Relaxed structures from a DFT study of atomic Cl adsorbed on Si-terminated tetragonal MoSi2(112) precovered with 14.5 O per nm²

They can include metastable forms and reference structures, such as a clean host or a free molecule. Learned potentials proposed many of the starting structures, and made any amorphous part.

A slab (ClMo24O18Si60), relaxed in rev-vdW-DF2 with the first 48 atoms held:
103
Lattice="12.8556 0 0 -3.222 9.6417 0 0 0 25" pbc="T T F"
Si 3.178 3.18 6
Si 9.606 3.18 6
Si -0.039 6.394 6
Si 6.389 6.394 6
Si 3.172 9.608 6
Si 9.6 9.608 6
Si 5.609 2.397 6.673
Si 12.036 2.397 6.673
Si 2.392 5.611 6.673
Si 8.82 5.611 6.673
Si -0.825 8.825 6.673
Si 5.603 8.825 6.673
Mo 1.581 1.583 7.321
Mo 8.009 1.583 7.321
Mo 4.793 4.797 7.321
Mo 11.22 4.797 7.321
Mo 1.576 8.011 7.321
Mo 8.004 8.011 7.321
Si 3.982 0.769 7.968
Si 10.41 0.769 7.968
Si 0.765 3.983 7.968
Si 7.193 3.983 7.968
Si 3.977 7.197 7.968
Si 10.404 7.197 7.968
Si 3.196 3.199 8.641
Si 9.624 3.199 8.641
Si -0.02 6.413 8.641
Si 6.407 6.413 8.641
Si 3.191 9.627 8.641
Si 9.619 9.627 8.641
Mo 5.597 2.385 9.289
Mo 12.024 2.385 9.289
Mo 2.38 5.599 9.289
Mo 8.808 5.599 9.289
Mo -0.836 8.813 9.289
Mo 5.591 8.813 9.289
Si 1.57 1.571 9.937
Si 7.997 1.571 9.937
Si 4.781 4.785 9.937
Si 11.209 4.785 9.937
Si 1.564 7.999 9.937
Si 7.992 7.999 9.937
Si 4 0.787 10.609
Si 10.428 0.787 10.609
Si 0.784 4.001 10.609
Si 7.212 4.001 10.609
Si 3.995 7.215 10.609
Si 10.423 7.215 10.609
Mo 3.213 3.207 11.209
Mo 9.618 3.191 11.24
Mo 3.158 9.638 11.208
Mo 9.634 9.627 11.153
Mo 6.392 6.446 11.275
Mo -0.002 6.377 11.376
Si 5.443 8.948 11.842
Si 12.005 2.255 12.005
Si 2.417 5.522 12.048
Si 8.841 5.606 11.982
Si -0.899 8.852 11.981
Si 5.64 2.373 12.234
Si 1.659 1.612 12.448
Si 8.219 8.082 12.441
Si -1.528 4.622 12.493
Si 4.92 4.81 12.519
Si 1.624 8.119 12.529
Si 8.051 1.704 12.772
Mo 10.446 0.614 13.115
Mo 3.932 0.791 13.124
Mo 0.821 3.821 13.17
Mo 7.272 4.097 13.226
Mo 3.962 7.194 13.229
Mo 10.379 7.272 13.196
Si 6.385 7.371 13.725
Si -0.174 6.33 13.941
O -1.643 5.381 14.065
O 8.547 0.927 14.316
Si 3.764 2.679 14.594
Si 2.495 5.41 14.562
Si 11.329 2.261 14.736
O 7.179 6.281 14.749
O -0.138 3.091 14.767
O 2.485 3.752 14.779
O -0.855 7.618 14.75
O 3.437 8.702 14.82
Si 5.052 9.053 14.941
O 11.706 0.623 14.976
O 0.966 5.812 15.024
Si -0.373 9.237 15.042
Si 5.338 0.147 15.079
O 3.754 6.192 15.115
Si 9.64 9.023 15.067
Si 8.81 6.632 15.153
Si 6.436 2.868 15.424
Si 8.806 3.813 15.459
O 4.837 3.364 15.633
O 1.384 0.073 15.684
O 10.161 2.863 15.695
O 6.269 1.267 15.84
O 9.262 5.313 15.99
O 8.896 7.975 16.127
O 0.94 9.125 16.087
O 7.585 3.364 16.506
Cl 5.748 8.944 16.831

A slab (ClMo24O18Si60), relaxed in rev-vdW-DF2 with the first 48 atoms held:
103
Lattice="12.8556 0 0 -3.222 9.6417 0 0 0 25" pbc="T T F"
Si 3.178 3.18 6
Si 9.606 3.18 6
Si -0.039 6.394 6
Si 6.389 6.394 6
Si 3.172 9.608 6
Si 9.6 9.608 6
Si 5.609 2.397 6.673
Si 12.036 2.397 6.673
Si 2.392 5.611 6.673
Si 8.82 5.611 6.673
Si -0.825 8.825 6.673
Si 5.603 8.825 6.673
Mo 1.581 1.583 7.321
Mo 8.009 1.583 7.321
Mo 4.793 4.797 7.321
Mo 11.22 4.797 7.321
Mo 1.576 8.011 7.321
Mo 8.004 8.011 7.321
Si 3.982 0.769 7.968
Si 10.41 0.769 7.968
Si 0.765 3.983 7.968
Si 7.193 3.983 7.968
Si 3.977 7.197 7.968
Si 10.404 7.197 7.968
Si 3.196 3.199 8.641
Si 9.624 3.199 8.641
Si -0.02 6.413 8.641
Si 6.407 6.413 8.641
Si 3.191 9.627 8.641
Si 9.619 9.627 8.641
Mo 5.597 2.385 9.289
Mo 12.024 2.385 9.289
Mo 2.38 5.599 9.289
Mo 8.808 5.599 9.289
Mo -0.836 8.813 9.289
Mo 5.591 8.813 9.289
Si 1.57 1.571 9.937
Si 7.997 1.571 9.937
Si 4.781 4.785 9.937
Si 11.209 4.785 9.937
Si 1.564 7.999 9.937
Si 7.992 7.999 9.937
Si 4 0.787 10.609
Si 10.428 0.787 10.609
Si 0.784 4.001 10.609
Si 7.212 4.001 10.609
Si 3.995 7.215 10.609
Si 10.423 7.215 10.609
Mo 3.195 3.207 11.186
Mo -0.034 6.416 11.182
Mo 6.365 6.421 11.206
Mo 3.209 9.61 11.234
Mo 9.637 9.609 11.187
Mo 9.618 3.184 11.341
Si 2.357 5.566 11.941
Si -0.741 2.31 11.956
Si 5.573 2.405 12.023
Si 8.724 5.639 11.985
Si 5.613 8.732 12.08
Si -0.824 8.807 12.166
Si 8.164 1.425 12.481
Si 1.713 1.668 12.51
Si -1.58 4.9 12.511
Si 4.82 4.903 12.532
Si 8.088 8.047 12.456
Si 1.592 8.124 12.548
Mo 0.78 4.038 13.104
Mo 10.363 7.215 13.123
Mo 10.592 0.666 13.175
Mo 4.047 0.817 13.203
Mo 7.131 4.039 13.201
Mo 3.834 7.223 13.27
Si 9.583 3.09 13.888
O 8.08 2.17 14.052
O 0.422 5.549 14.592
Si 2.126 5.816 14.586
Si -2.503 9.097 14.586
O 12.348 0.599 14.736
O 8.878 4.338 14.724
Si 5.37 8.664 14.663
O 3.848 2.648 14.868
O 10.874 2.628 14.866
Si 2.35 3.396 14.872
Si 9.344 5.951 15.045
Si -0.98 6.502 14.978
O 5.425 7.037 15.021
O 6.588 9.612 15.011
Si 5.517 3.271 15.092
Si 6.475 5.691 15.091
O 3.817 9.058 15.068
Si 5.705 0.487 15.18
O 0.767 2.862 15.359
Si 0.163 9.143 15.382
Si -0.627 2.025 15.585
O 1.806 0.08 15.673
O 6.156 1.947 15.834
O 2.631 4.755 15.799
O 7.87 6.337 15.754
O -0.056 7.57 15.825
O 10.736 5.775 15.997
O 5.634 4.616 16.074
O 1.442 9.548 16.357
Cl 11.909 1.764 17.551

A slab (ClMo24O18Si60), relaxed in rev-vdW-DF2 with the first 48 atoms held:
103
Lattice="12.8556 0 0 -3.222 9.6417 0 0 0 25" pbc="T T F"
Si 3.178 3.18 6
Si 9.606 3.18 6
Si -0.039 6.394 6
Si 6.389 6.394 6
Si 3.172 9.608 6
Si 9.6 9.608 6
Si 5.609 2.397 6.673
Si 12.036 2.397 6.673
Si 2.392 5.611 6.673
Si 8.82 5.611 6.673
Si -0.825 8.825 6.673
Si 5.603 8.825 6.673
Mo 1.581 1.583 7.321
Mo 8.009 1.583 7.321
Mo 4.793 4.797 7.321
Mo 11.22 4.797 7.321
Mo 1.576 8.011 7.321
Mo 8.004 8.011 7.321
Si 3.982 0.769 7.968
Si 10.41 0.769 7.968
Si 0.765 3.983 7.968
Si 7.193 3.983 7.968
Si 3.977 7.197 7.968
Si 10.404 7.197 7.968
Si 3.196 3.199 8.641
Si 9.624 3.199 8.641
Si -0.02 6.413 8.641
Si 6.407 6.413 8.641
Si 3.191 9.627 8.641
Si 9.619 9.627 8.641
Mo 5.597 2.385 9.289
Mo 12.024 2.385 9.289
Mo 2.38 5.599 9.289
Mo 8.808 5.599 9.289
Mo -0.836 8.813 9.289
Mo 5.591 8.813 9.289
Si 1.57 1.571 9.937
Si 7.997 1.571 9.937
Si 4.781 4.785 9.937
Si 11.209 4.785 9.937
Si 1.564 7.999 9.937
Si 7.992 7.999 9.937
Si 4 0.787 10.609
Si 10.428 0.787 10.609
Si 0.784 4.001 10.609
Si 7.212 4.001 10.609
Si 3.995 7.215 10.609
Si 10.423 7.215 10.609
Mo 3.198 3.19 11.245
Mo 3.171 9.629 11.177
Mo 9.637 9.627 11.183
Mo 9.63 3.197 11.255
Mo -0.035 6.403 11.342
Mo 6.372 6.429 11.28
Si 2.389 5.563 11.922
Si -0.854 8.863 11.853
Si 5.464 8.96 11.852
Si 8.842 5.585 12.019
Si 5.768 2.328 12.068
Si 12.003 2.273 12.055
Si -1.509 4.652 12.526
Si 8.141 8.078 12.466
Si 1.584 8.177 12.52
Si 1.598 1.527 12.62
Si 4.841 4.867 12.564
Si 8.082 1.68 12.81
Mo 4.03 0.901 13.025
Mo 10.438 0.618 13.146
Mo 0.868 3.888 13.183
Mo 3.896 7.245 13.169
Mo 10.331 7.307 13.236
Mo 7.252 4.074 13.26
Si 6.287 7.2 13.722
Si -0.158 6.434 13.877
O -1.604 5.471 14.091
Si 4.174 3.145 14.225
O 2.209 0.89 14.257
O 8.495 0.864 14.366
Si 2.602 5.603 14.434
O -0.807 7.782 14.644
Si 11.46 2.252 14.736
O 2.7 3.941 14.693
O 7.118 6.035 14.662
O 0.008 3.046 14.821
O 0.989 5.806 14.9
O 3.319 8.65 14.886
Si 4.962 8.967 14.926
Si 5.257 0.21 15.049
O 11.67 0.598 15.044
Si 8.714 6.515 15.099
Si 9.434 8.882 15.231
Si -0.745 9.301 15.347
Si 8.87 3.74 15.445
Si 6.533 2.796 15.517
O 10.265 2.866 15.649
O 5.037 3.524 15.625
O 6.208 1.23 15.924
O 9.262 5.257 15.966
O 8.51 7.823 16.104
O 0.728 9.398 16.052
O -2.129 9.32 16.207
O 7.737 3.217 16.554
Cl 5.636 8.83 16.829

A slab (Mo24O18Si60), relaxed in rev-vdW-DF2 with the first 48 atoms held:
102
Lattice="12.8556 0 0 -3.222 9.6417 0 0 0 25" pbc="T T F"
Si 3.178 3.18 6
Si 9.606 3.18 6
Si -0.039 6.394 6
Si 6.389 6.394 6
Si 3.172 9.608 6
Si 9.6 9.608 6
Si 5.609 2.397 6.673
Si 12.036 2.397 6.673
Si 2.392 5.611 6.673
Si 8.82 5.611 6.673
Si -0.825 8.825 6.673
Si 5.603 8.825 6.673
Mo 1.581 1.583 7.321
Mo 8.009 1.583 7.321
Mo 4.793 4.797 7.321
Mo 11.22 4.797 7.321
Mo 1.576 8.011 7.321
Mo 8.004 8.011 7.321
Si 3.982 0.769 7.968
Si 10.41 0.769 7.968
Si 0.765 3.983 7.968
Si 7.193 3.983 7.968
Si 3.977 7.197 7.968
Si 10.404 7.197 7.968
Si 3.196 3.199 8.641
Si 9.624 3.199 8.641
Si -0.02 6.413 8.641
Si 6.407 6.413 8.641
Si 3.191 9.627 8.641
Si 9.619 9.627 8.641
Mo 5.597 2.385 9.289
Mo 12.024 2.385 9.289
Mo 2.38 5.599 9.289
Mo 8.808 5.599 9.289
Mo -0.836 8.813 9.289
Mo 5.591 8.813 9.289
Si 1.57 1.571 9.937
Si 7.997 1.571 9.937
Si 4.781 4.785 9.937
Si 11.209 4.785 9.937
Si 1.564 7.999 9.937
Si 7.992 7.999 9.937
Si 4 0.787 10.609
Si 10.428 0.787 10.609
Si 0.784 4.001 10.609
Si 7.212 4.001 10.609
Si 3.995 7.215 10.609
Si 10.423 7.215 10.609
Mo 3.199 3.207 11.187
Mo -0.033 6.42 11.181
Mo 6.367 6.42 11.205
Mo 3.208 9.613 11.232
Mo 9.636 9.608 11.183
Mo 9.614 3.18 11.322
Si 2.35 5.569 11.95
Si -0.732 2.324 11.954
Si 5.57 2.41 12.012
Si 8.725 5.643 11.984
Si 5.633 8.732 12.097
Si -0.821 8.803 12.188
Si 8.165 1.422 12.473
Si 1.71 1.66 12.484
Si -1.57 4.886 12.516
Si 4.815 4.91 12.534
Si 8.098 8.053 12.483
Si 1.596 8.126 12.55
Mo 0.791 4.025 13.106
Mo 10.377 7.197 13.115
Mo 10.639 0.709 13.183
Mo 4.049 0.818 13.2
Mo 7.123 4.04 13.196
Mo 3.838 7.227 13.269
Si 9.555 3.081 13.878
O 8.042 2.172 14.03
O 0.423 5.531 14.602
Si 2.123 5.814 14.59
Si -2.535 9.088 14.59
O 12.348 0.586 14.68
O 10.855 2.486 14.699
O 8.873 4.33 14.73
Si 5.363 8.662 14.691
O 3.855 2.652 14.868
Si 2.366 3.41 14.904
Si 9.345 5.944 15.042
Si -0.976 6.487 14.981
O 5.413 7.029 15.028
O 6.558 9.624 15.03
Si 5.52 3.266 15.091
Si 6.472 5.69 15.093
O 3.795 9.034 15.068
Si 5.694 0.476 15.184
O 0.82 2.802 15.177
Si 0.148 9.134 15.384
O 1.797 0.053 15.667
O 7.869 6.338 15.745
O 6.155 1.936 15.827
Si 12.191 1.983 15.803
O 2.637 4.775 15.82
O -0.044 7.557 15.818
O 10.732 5.773 15.999
O 5.642 4.607 16.076
O 1.424 9.551 16.358
